Relaxed structures from a DFT study of the 180° domain wall on (11-20) in wurtzite Al0.500Sc0.500N

They can include metastable forms and reference structures, such as a clean host or a free molecule. Learned potentials proposed many of the starting structures, and made any amorphous part.

The alloy with the wall at one place (60 Al, 120 N and 60 Sc atoms), relaxed in r2SCAN+rVV10:
240
Lattice="9.5952 0 0 0 11.7402 0 -0.0008 2.8917 25.4522" pbc="T T T"
N 0.145 5.025 0.658
N 4.95 5.242 0.739
N 0.194 10.929 0.694
N 2.753 3.026 0.809
Sc 2.359 5.063 0.836
Al 7.009 5.132 0.848
Al 9.377 9.084 0.785
Sc 7.238 11.134 0.839
Sc 4.855 3.155 0.928
Al 9.283 3.212 0.866
Sc 4.839 9.13 0.924
N 7.399 9.087 0.879
Al 2.21 11.017 0.901
N 7.277 3.254 1.045
N 2.665 9.191 1.002
N 5.092 11.171 1.069
Sc 0.028 0.431 2.437
N 0.362 2.475 2.43
N 0.151 8.184 2.41
N 2.543 0.336 2.522
N 7.586 0.544 2.531
Al 2.236 2.311 2.458
N 7.394 5.953 2.52
Sc 9.547 6.079 2.464
Al 2.121 8.193 2.52
Al 4.542 0.352 2.608
Sc 4.683 6.153 2.563
N 2.478 6.274 2.615
N 5.161 8.113 2.64
Al 6.978 2.292 2.708
Sc 7.229 8.052 2.656
N 5.071 2.152 2.76
N 2.629 3.331 4.064
Al 4.562 3.185 4.224
N 5.15 4.937 4.155
Al 7.03 5.064 4.182
Al 2.186 5.229 4.221
N 2.458 9.174 4.159
N 0.237 11.133 4.202
Al 2.169 11.087 4.162
Sc 7.152 11.183 4.24
N 5.035 11.254 4.22
N 7.45 3.189 4.348
Sc 9.561 3.27 4.314
Sc 9.58 9.096 4.334
Sc 4.672 9.205 4.261
N 0.287 5.309 4.36
N 7.447 9.12 4.445
N 2.74 6.022 5.814
N 7.363 6.207 5.768
N 2.649 11.957 5.761
Al 4.588 12.083 5.836
N 4.929 2.277 5.936
Sc 4.822 6.044 5.859
Al 9.321 6.172 5.924
Sc 2.438 2.289 5.96
Al 6.922 2.252 5.961
Sc 2.344 8.037 6.01
N 5.061 8.101 5.956
Al 7.004 8.119 5.964
Sc 9.538 12.076 5.995
N 0.401 2.329 6.114
N 0.221 7.988 6.137
N 7.423 12.158 6.051
N 5.009 11.167 7.447
N 0.063 5.115 7.495
N 7.496 3.074 7.567
Al 4.623 3.218 7.649
Al 9.391 3.222 7.631
Sc 7.158 5.125 7.615
Sc 2.291 5.153 7.636
N 0.283 10.841 7.605
Sc 2.384 10.976 7.604
Al 6.97 11.133 7.567
N 5.032 5.054 7.651
Al 9.336 9.034 7.66
Sc 4.857 9.094 7.737
N 7.351 9.104 7.688
N 2.751 3.188 7.819
N 2.793 8.951 7.827
Al 7.047 2.295 9.218
N 5.176 2.352 9.183
N 0.326 8.161 9.215
N 7.3 12.085 9.216
Sc 9.512 12.083 9.241
N 0.266 2.444 9.324
Sc 9.499 6.165 9.304
Sc 4.755 12.13 9.278
N 2.6 12.231 9.282
Al 2.165 2.352 9.391
Sc 4.729 6.193 9.397
N 7.349 6.248 9.39
Al 2.222 8.064 9.381
Al 7.032 8.13 9.441
N 2.558 6.178 9.479
N 5.157 8.221 9.587
N 7.456 3.352 10.809
N 0.316 11.09 10.941
Sc 4.71 3.204 11
Al 9.38 3.307 10.951
N 0.307 5.083 10.996
Al 7.016 5.239 10.987
N 7.539 8.972 11.03
Sc 0.018 9.077 11.037
Sc 7.036 10.968 11.005
Sc 2.439 11.071 11.001
N 2.597 3.255 11.065
Al 2.193 5.145 11.07
N 5.121 5.19 11.11
N 2.611 8.896 11.068
Al 4.535 9.062 11.134
N 4.817 10.986 11.168
Sc 7.214 2.221 12.628
N 7.4 6.222 12.572
Al 7.018 8.102 12.625
N 5.134 2.055 12.667
N 0.139 2.44 12.703
Al 2.127 2.395 12.727
Sc 9.549 6.145 12.701
Al 2.221 8.049 12.749
N 5.124 8.269 12.727
Sc 0.065 12.047 12.707
N 7.578 11.978 12.655
N 2.545 12.251 12.748
N 2.49 6.082 12.788
Sc 4.672 6.212 12.816
Al 4.54 12.045 12.767
N 0.37 8.148 12.853
N 7.492 9.004 14.218
N 2.776 9.013 14.256
Al 4.669 9.102 14.35
N 2.608 3.217 14.373
Sc 4.838 3.155 14.423
Al 9.323 3.176 14.449
N 0.096 4.988 14.407
Al 2.139 5.039 14.429
Sc 7.212 5.157 14.376
Al 9.42 9.06 14.364
N 0.184 10.906 14.435
Sc 7.179 11.024 14.378
N 4.911 11.085 14.448
N 7.302 3.07 14.537
N 5.104 5.198 14.537
Sc 2.416 11.065 14.467
Sc 2.547 7.985 16.035
N 4.924 8.04 15.982
N 0.022 8.147 16.021
Al 2.72 2.299 16.083
N 2.295 5.953 16.097
Al 5.199 6.147 16.124
Sc 7.345 8.172 16.103
Sc 0.116 12.094 16.14
N 4.664 2.145 16.23
Al 7.478 2.21 16.247
N 9.38 2.404 16.166
Sc 0.105 6.066 16.164
N 7.223 6.16 16.156
Al 5.159 12.05 16.164
N 2.198 12.239 16.155
N 7.165 12.039 16.273
N 2.233 3.349 17.59
Al 0.343 3.284 17.739
Al 2.803 5.148 17.744
N 4.647 11.084 17.679
Al 5.109 3.154 17.775
N 4.786 5.15 17.762
Sc 5.005 9.06 17.822
Sc 2.548 11.05 17.824
N 6.99 3.016 17.869
N 9.382 5.045 17.901
Sc 7.328 5.082 17.883
N 2.362 8.943 17.884
Sc 0.192 9.025 17.906
N 9.546 11.048 17.893
Al 7.579 11.067 17.89
N 7.207 9.185 18.023
N 4.56 2.329 19.335
Sc 2.504 2.308 19.388
Sc 5.025 12.09 19.437
N 7.244 12.092 19.431
Al 7.609 2.219 19.47
N 9.586 2.384 19.466
N 2.364 6.076 19.483
Al 5.113 6.138 19.458
N 7.045 6.283 19.534
N 4.602 7.921 19.487
Al 2.722 8 19.491
Sc 0.25 6.075 19.6
Al 7.521 8.111 19.652
N 9.421 8.113 19.741
Sc 0.202 12.012 19.671
N 2.348 11.968 19.665
N 7.111 2.973 21.14
N 4.753 5.185 21.059
N 2.325 9.09 21.052
Sc 4.989 3.094 21.164
Al 0.338 3.224 21.183
N 2.278 3.356 21.162
Sc 7.342 5.094 21.221
Al 2.8 5.155 21.155
Sc 4.953 8.981 21.243
Al 0.365 9.096 21.245
Al 2.775 10.974 21.203
Sc 7.347 10.953 21.206
N 9.42 4.995 21.305
N 7.034 8.885 21.314
N 4.735 11.052 21.256
N 9.419 10.893 21.381
N 2.176 11.803 22.771
N 4.511 13.703 22.834
Sc 2.471 13.861 22.833
Al 7.605 13.884 22.799
N 2.426 5.911 22.93
Sc 4.99 6.184 22.893
Sc 2.496 8.059 22.908
Al 7.619 8.066 22.917
N 9.589 8.172 22.906
Al 0.299 11.863 22.914
Al 5.131 11.958 22.881
N 7.041 12.099 22.867
N 0.005 13.887 22.854
Sc 0.202 6.015 23.034
N 7.197 6.231 22.951
N 4.548 8.152 23.054
N 7.052 3.018 24.354
N 4.859 10.942 24.498
Sc 4.912 3 24.567
Al 0.344 3.141 24.583
Al 2.819 5.024 24.616
N 4.829 5.035 24.566
Sc 7.27 5.041 24.631
N 7.108 8.866 24.578
Al 5.148 9.044 24.551
Al 0.273 9.055 24.59
N 2.187 9.062 24.628
Sc 2.59 11.012 24.615
Sc 7.333 10.958 24.554
N 9.564 10.986 24.608
N 2.36 3.167 24.712
N 9.425 4.949 24.789
